Relaxed surfaces of Ba3Sc2Cu6Pb2O5 (Pmm2)

Miller indices refer to the conventional cell with roughly a = 4.2 Å, b = 18.1 Å, c = 4.3 Å. A slab's termination, or an adsorbate's site, needn't be the most stable one. Unless it was free, the lattice is the bulk crystal's, which may come from another functional.

A (010) slab with BaO beyond the crystal's formula (Ba4Cu6O6Pb2Sc2), relaxed in r2SCAN:
20
Lattice="4.1417 0 0 0 4.2253 0 0 0 33.8215" pbc="T T F"
O 0 4.194 7.867
Ba 2.071 2.09 8.087
Sc 0 4.198 9.797
O 0 2.082 10.089
O 2.071 4.192 10.145
Ba 2.071 2.083 11.864
Pb 0 4.216 13.963
Cu 0 2.097 15.628
Cu 2.071 3.607 15.612
Cu 2.071 1.494 16.911
Cu 0 4.216 16.911
Cu 0 2.097 18.194
Cu 2.071 3.607 18.21
Pb 0 4.216 19.859
Ba 2.071 2.083 21.958
O 0 2.082 23.732
O 2.071 4.192 23.677
Sc 0 4.198 24.025
Ba 2.071 2.09 25.734
O 0 4.194 25.955

A (010) slab with Ba4O4 beyond the crystal's formula (Ba10Cu12O14Pb4Sc4), relaxed in r2SCAN:
44
Lattice="4.2253 0 0 0 8.2834 0 0 0 41.725" pbc="T T F"
Ba 0.167 0.234 9.169
O 2.279 1.281 9.53
O 0.167 8.093 11.703
Ba 2.279 2.183 11.845
O 0.167 4.227 11.869
Ba 2.28 6.148 12.08
Sc 0.167 8.272 13.661
Sc 0.167 4.142 13.791
O 0.165 2.047 14.048
O 2.279 8.253 13.98
O 2.279 4.182 14.119
O 0.164 6.231 14.147
Ba 2.28 2.038 15.719
Ba 2.276 6.241 15.825
Pb 0.187 0.039 17.924
Pb 0.182 4.102 17.902
Cu 3.767 2.075 19.577
Cu 2.286 4.149 19.575
Cu 3.813 6.209 19.55
Cu 2.29 8.277 19.588
Cu 1.661 2.071 20.863
Cu 0.182 4.15 20.859
Cu 1.698 6.213 20.863
Cu 0.182 8.275 20.866
Cu 3.767 2.067 22.148
Cu 2.29 4.148 22.137
Cu 2.286 8.276 22.15
Cu 3.813 6.216 22.175
Pb 0.182 0.039 23.823
Pb 0.187 4.103 23.801
Ba 2.276 6.185 25.901
Ba 2.28 2.103 26.006
O 0.164 6.194 27.578
O 2.279 8.243 27.606
O 0.165 2.095 27.677
O 2.279 4.172 27.745
Sc 0.167 0 27.934
Sc 0.167 4.153 28.064
Ba 2.28 6.278 29.645
Ba 2.279 1.959 29.88
O 0.167 8.198 29.856
O 0.167 4.332 30.022
O 2.279 2.86 32.195
Ba 0.167 3.907 32.556

A (010) slab with Ba3Sc2O5 beyond the crystal's formula (Ba6Cu6O10Pb2Sc4), relaxed in r2SCAN:
28
Lattice="4.1417 0 0 0 4.2253 0 0 0 41.725" pbc="T T F"
Ba 2.071 2.081 7.997
O 0 2.082 9.65
O 2.071 4.194 9.588
Sc 0 4.194 9.951
O 0 4.195 11.926
Ba 2.071 2.081 12.025
Sc 0 4.193 13.921
O 0 2.081 14.117
O 2.071 4.191 14.169
Ba 2.071 2.081 15.915
Pb 0 4.218 17.923
Cu 0 2.102 19.575
Cu 2.071 3.625 19.566
Cu 2.071 1.512 20.863
Cu 0 4.223 20.863
Cu 0 2.102 22.15
Cu 2.071 3.625 22.159
Pb 0 4.218 23.802
Ba 2.071 2.081 25.81
O 0 2.081 27.608
O 2.071 4.191 27.556
Sc 0 4.193 27.804
Ba 2.071 2.081 29.7
O 0 4.195 29.799
Sc 0 4.194 31.774
O 0 2.082 32.076
O 2.071 4.194 32.137
Ba 2.071 2.081 33.728
